Relaxed structures: F-43m GaP(110) on P213 FeSi(110)

4 cells of GaP(110) on 3 of FeSi(110), with [1-10] along [1-11]; the film is strained by −0.9% and −0.9% in the plane and +0.6% along its normal. The learned potential PET-MAD placed the film on the substrate, for up to three pairs of terminations. DFT then relaxed up to 6 Å on each side of the interface, with the rest of the substrate held and the rest of the film rigid, and the same atoms of each slab alone.

The interface (96 Fe, 40 Ga, 40 P and 96 Si atoms), relaxed in r2SCAN+rVV10:
272
Lattice="4.3987 6.2207 0 -8.7973 6.2207 0 0 0 57.6" pbc="T T F"
Si -6.142 6.091 7.187
Si -1.744 6.091 7.187
Si 2.655 6.091 7.187
Si -2.653 3.682 7.782
Si 1.746 3.682 7.782
Fe -3.933 5.555 7.762
Fe 0.466 5.555 7.762
Si -2.653 9.903 7.782
Fe -3.933 11.775 7.762
Fe -0.473 3.19 8.413
Fe -4.872 9.41 8.413
Fe -0.473 9.41 8.413
Fe -7.068 7.746 8.572
Fe -2.67 7.746 8.572
Fe 1.729 7.746 8.572
Si -0.42 1.023 9.098
Si -4.818 7.244 9.098
Si -0.42 7.244 9.098
Fe -6.097 5.338 9.321
Fe -1.699 5.338 9.321
Fe 2.7 5.338 9.321
Si -3.991 4.687 9.848
Si 0.408 4.687 9.848
Si -3.991 10.908 9.848
Si -1.794 3.083 10.221
Si -6.192 9.303 10.221
Si -1.793 9.303 10.221
Fe 0.481 2.402 10.788
Si -6.997 6.806 10.794
Si -2.598 6.806 10.794
Si 1.801 6.806 10.794
Fe -3.917 8.622 10.788
Fe 0.481 8.622 10.788
Fe -4.89 6.226 11.504
Fe -0.491 6.226 11.504
Fe 3.907 6.226 11.504
Fe -2.691 4.657 11.67
Fe 1.708 4.657 11.67
Fe -2.691 10.878 11.67
Fe -1.706 2.252 12.346
Fe -6.105 8.473 12.346
Fe -1.706 8.473 12.346
Si -4.803 4.094 12.35
Si -0.405 4.094 12.35
Si -4.803 10.314 12.35
Si 0.401 1.555 12.91
Si -3.997 7.776 12.91
Si 0.401 7.776 12.91
Si -6.197 6.221 13.33
Si -1.798 6.221 13.33
Si 2.601 6.221 13.33
Si -2.601 3.678 13.898
Si 1.798 3.678 13.898
Fe -3.902 5.518 13.898
Fe 0.497 5.518 13.898
Si -2.601 9.899 13.898
Fe -3.902 11.739 13.898
Fe -0.497 3.11 14.6
Fe -4.895 9.331 14.6
Fe -0.497 9.331 14.6
Fe -7.095 7.776 14.751
Fe -2.696 7.776 14.751
Fe 1.703 7.776 14.751
Si -0.401 0.988 15.453
Fe -6.101 5.368 15.453
Fe -1.703 5.368 15.453
Fe 2.696 5.368 15.453
Si -4.8 7.208 15.453
Si -0.401 7.208 15.453
Si -3.997 4.665 16.021
Si 0.401 4.665 16.021
Si -3.997 10.886 16.021
Si -1.798 3.11 16.441
Si -6.197 9.331 16.441
Si -1.798 9.331 16.441
Fe 0.497 2.408 17.008
Si -6.999 6.788 17.008
Si -2.601 6.788 17.008
Si 1.798 6.788 17.008
Fe -3.902 8.629 17.008
Fe 0.497 8.629 17.008
Fe -4.895 6.221 17.711
Fe -0.497 6.221 17.711
Fe 3.902 6.221 17.711
Fe -2.696 4.665 17.861
Fe 1.703 4.665 17.861
Fe -2.696 10.886 17.861
Fe -1.703 2.257 18.563
Si -4.8 4.098 18.563
Si -0.401 4.098 18.563
Fe -6.101 8.478 18.563
Fe -1.703 8.478 18.563
Si -4.8 10.319 18.563
Si 0.401 1.555 19.131
Si -3.997 7.776 19.131
Si 0.401 7.776 19.131
Si -6.197 6.221 19.551
Si -1.798 6.221 19.551
Si 2.601 6.221 19.551
Si -2.601 3.678 20.119
Si 1.798 3.678 20.119
Fe -3.902 5.518 20.119
Fe 0.497 5.518 20.119
Si -2.601 9.899 20.119
Fe -3.902 11.739 20.119
Fe -0.497 3.11 20.821
Fe -4.895 9.331 20.821
Fe -0.497 9.331 20.821
Fe -7.095 7.776 20.971
Fe -2.696 7.776 20.971
Fe 1.703 7.776 20.971
Si -0.401 0.988 21.674
Fe -6.101 5.368 21.674
Fe -1.703 5.368 21.674
Fe 2.696 5.368 21.674
Si -4.8 7.208 21.674
Si -0.401 7.208 21.674
Si -3.997 4.665 22.241
Si 0.401 4.665 22.241
Si -3.997 10.886 22.241
Si -1.798 3.11 22.661
Si -6.197 9.331 22.661
Si -1.798 9.331 22.661
Fe 0.497 2.408 23.229
Si -6.999 6.788 23.229
Si -2.601 6.788 23.229
Si 1.798 6.788 23.229
Fe -3.902 8.629 23.229
Fe 0.497 8.629 23.229
Fe -4.895 6.221 23.931
Fe -0.497 6.221 23.931
Fe 3.902 6.221 23.931
Fe -2.696 4.665 24.082
Fe 1.703 4.665 24.082
Fe -2.696 10.886 24.082
Fe -1.703 2.257 24.784
Si -4.8 4.098 24.784
Si -0.401 4.098 24.784
Fe -6.101 8.478 24.784
Fe -1.703 8.478 24.784
Si -4.8 10.319 24.784
Si 0.401 1.555 25.352
Si -3.997 7.776 25.352
Si 0.401 7.776 25.352
Si -6.197 6.221 25.772
Si -1.798 6.221 25.772
Si 2.601 6.221 25.772
Si -2.607 3.683 26.336
Si 1.802 3.676 26.343
Fe -3.9 5.521 26.337
Fe 0.497 5.519 26.339
Si -2.602 9.899 26.343
Fe -3.904 11.741 26.329
Fe -0.496 3.114 27.025
Fe -4.884 9.334 27.029
Fe -0.492 9.342 27.026
Fe -7.083 7.774 27.191
Fe -2.691 7.771 27.189
Fe 1.699 7.776 27.177
Si -0.394 0.984 27.87
Fe -6.113 5.363 27.881
Fe -1.716 5.358 27.9
Fe 2.703 5.366 27.866
Si -4.784 7.191 27.92
Si -0.425 7.202 27.883
Si -3.992 4.715 28.488
Si 0.406 4.675 28.465
Si -3.963 10.915 28.463
Si -1.827 3.129 28.839
Si -6.154 9.313 28.877
Si -1.787 9.349 28.862
Fe 0.514 2.419 29.392
Si 1.752 6.761 29.378
Fe -3.876 8.674 29.407
Fe 0.48 8.65 29.386
Si -2.594 6.76 29.546
Si -6.969 6.796 29.554
Fe 3.892 6.249 30.135
Fe -4.875 6.298 30.123
Fe -0.482 6.186 30.206
Fe 1.764 4.649 30.276
Fe -2.655 10.887 30.345
Fe -2.713 4.613 30.362
Fe -1.757 2.151 30.929
Si -0.413 4.029 30.861
Si -4.866 4.159 30.925
Si -4.731 10.334 30.905
Fe -1.74 8.473 31.026
Fe -6.005 8.55 31.093
Si 0.469 7.781 31.409
Si 0.313 1.667 31.466
Si -3.878 7.788 31.495
P 2.471 6.139 31.78
Ga -6.963 5.334 32.58
P -3.232 4.772 32.782
Ga -0.982 5.655 32.768
P -7.066 7.705 33.099
P -0.991 7.949 33.063
Ga -2.51 2.642 33.155
Ga -5.291 9.438 33.313
Ga 2.617 5.32 34.521
P 0.294 4.752 34.65
P -6.334 4.819 34.831
Ga -4.157 5.671 34.78
P -4.076 8.022 34.836
P -1.747 1.476 34.941
Ga 0.392 2.421 34.874
Ga -1.872 8.76 35.051
P -2.965 4.801 36.675
Ga -0.713 5.501 36.684
P -5.214 11.031 36.73
Ga -2.912 2.439 36.758
Ga -7.413 5.583 36.783
P -0.704 7.847 36.811
P -7.313 7.914 36.801
Ga -5.123 8.713 36.814
P -1.847 1.672 38.692
Ga 0.36 2.444 38.692
P -6.246 4.783 38.692
P 0.352 4.783 38.692
Ga -4.038 5.554 38.692
Ga 2.559 5.554 38.692
P -4.046 7.893 38.692
Ga -1.839 8.665 38.692
Ga -2.939 2.444 40.624
P -2.947 4.783 40.625
Ga -7.337 5.554 40.624
Ga -0.74 5.554 40.624
P -7.345 7.893 40.625
P -0.747 7.893 40.625
Ga -5.138 8.665 40.624
P -5.146 11.003 40.625
P -1.847 1.672 42.557
Ga 0.36 2.444 42.557
P -6.246 4.783 42.557
P 0.352 4.783 42.557
Ga -4.038 5.554 42.557
Ga 2.559 5.554 42.557
P -4.046 7.893 42.557
Ga -1.839 8.665 42.557
Ga -2.939 2.444 44.489
P -2.947 4.783 44.489
Ga -7.337 5.554 44.489
Ga -0.74 5.554 44.489
P -7.345 7.893 44.489
P -0.747 7.893 44.489
Ga -5.138 8.665 44.489
P -5.146 11.003 44.489
P -1.867 1.687 46.435
Ga 0.347 2.456 46.394
P -6.265 4.797 46.435
P 0.333 4.797 46.435
Ga -4.052 5.566 46.394
Ga 2.546 5.566 46.394
P -4.066 7.908 46.435
Ga -1.852 8.676 46.394
P -2.945 4.784 48.327
P -7.344 7.894 48.327
P -0.746 7.894 48.327
P -5.144 11.005 48.327
Ga -2.934 2.445 48.425
Ga -7.333 5.555 48.425
Ga -0.735 5.555 48.425
Ga -5.134 8.665 48.425
Ga 0.049 2.663 49.882
Ga -4.349 5.773 49.882
Ga 2.249 5.773 49.882
Ga -2.15 8.884 49.882
P -1.982 1.768 50.495
P -6.381 4.878 50.495
P 0.217 4.878 50.495
P -4.182 7.988 50.495

The strained slab of F-43m GaP(110) alone (40 Ga and 40 P atoms), relaxed in r2SCAN+rVV10:
80
Lattice="4.3987 6.2207 0 -8.7973 6.2207 0 0 0 32" pbc="T T F"
P -3.044 4.894 7.097
P -7.442 8.004 7.097
P -0.845 8.004 7.097
P -5.243 11.114 7.097
Ga -3.213 2.68 7.707
Ga -7.611 5.79 7.707
Ga -1.013 5.79 7.707
Ga -5.411 8.9 7.706
Ga 0.403 2.459 9.167
Ga -3.996 5.57 9.167
Ga 2.602 5.569 9.166
Ga -1.796 8.68 9.166
P -1.807 1.689 9.259
P -6.206 4.799 9.259
P 0.392 4.799 9.259
P -4.007 7.91 9.259
Ga -2.91 2.468 11.195
P -2.923 4.809 11.154
Ga -7.308 5.578 11.195
Ga -0.71 5.578 11.195
P -7.322 7.92 11.154
P -0.724 7.92 11.154
Ga -5.109 8.689 11.195
P -5.123 11.03 11.154
P -1.806 1.686 13.1
Ga 0.401 2.458 13.1
P -6.204 4.796 13.1
P 0.393 4.796 13.1
Ga -3.997 5.568 13.1
Ga 2.601 5.568 13.1
P -4.005 7.906 13.1
Ga -1.798 8.678 13.1
Ga -2.898 2.458 15.032
P -2.905 4.796 15.033
Ga -7.296 5.568 15.032
Ga -0.698 5.568 15.032
P -7.304 7.906 15.033
P -0.706 7.906 15.033
Ga -5.097 8.678 15.032
P -5.105 11.017 15.033
P -1.806 1.686 16.965
Ga 0.401 2.458 16.965
P -6.204 4.796 16.965
P 0.393 4.796 16.965
Ga -3.997 5.568 16.965
Ga 2.601 5.568 16.965
P -4.005 7.906 16.965
Ga -1.798 8.678 16.965
Ga -2.898 2.458 18.897
P -2.905 4.796 18.897
Ga -7.296 5.568 18.897
Ga -0.698 5.568 18.897
P -7.304 7.906 18.897
P -0.706 7.906 18.897
Ga -5.097 8.678 18.897
P -5.105 11.017 18.897
P -1.825 1.7 20.843
Ga 0.388 2.469 20.802
P -6.224 4.811 20.843
P 0.374 4.811 20.843
Ga -4.011 5.58 20.802
Ga 2.587 5.579 20.802
P -4.025 7.921 20.843
Ga -1.811 8.69 20.802
P -2.904 4.797 22.735
P -7.303 7.908 22.735
P -0.705 7.908 22.735
P -5.103 11.018 22.735
Ga -2.893 2.458 22.832
Ga -7.292 5.568 22.832
Ga -0.694 5.568 22.832
Ga -5.093 8.679 22.832
Ga 0.091 2.676 24.29
Ga -4.308 5.787 24.29
Ga 2.29 5.787 24.29
Ga -2.109 8.897 24.29
P -1.941 1.781 24.903
P -6.34 4.891 24.903
P 0.258 4.891 24.903
P -4.14 8.002 24.903
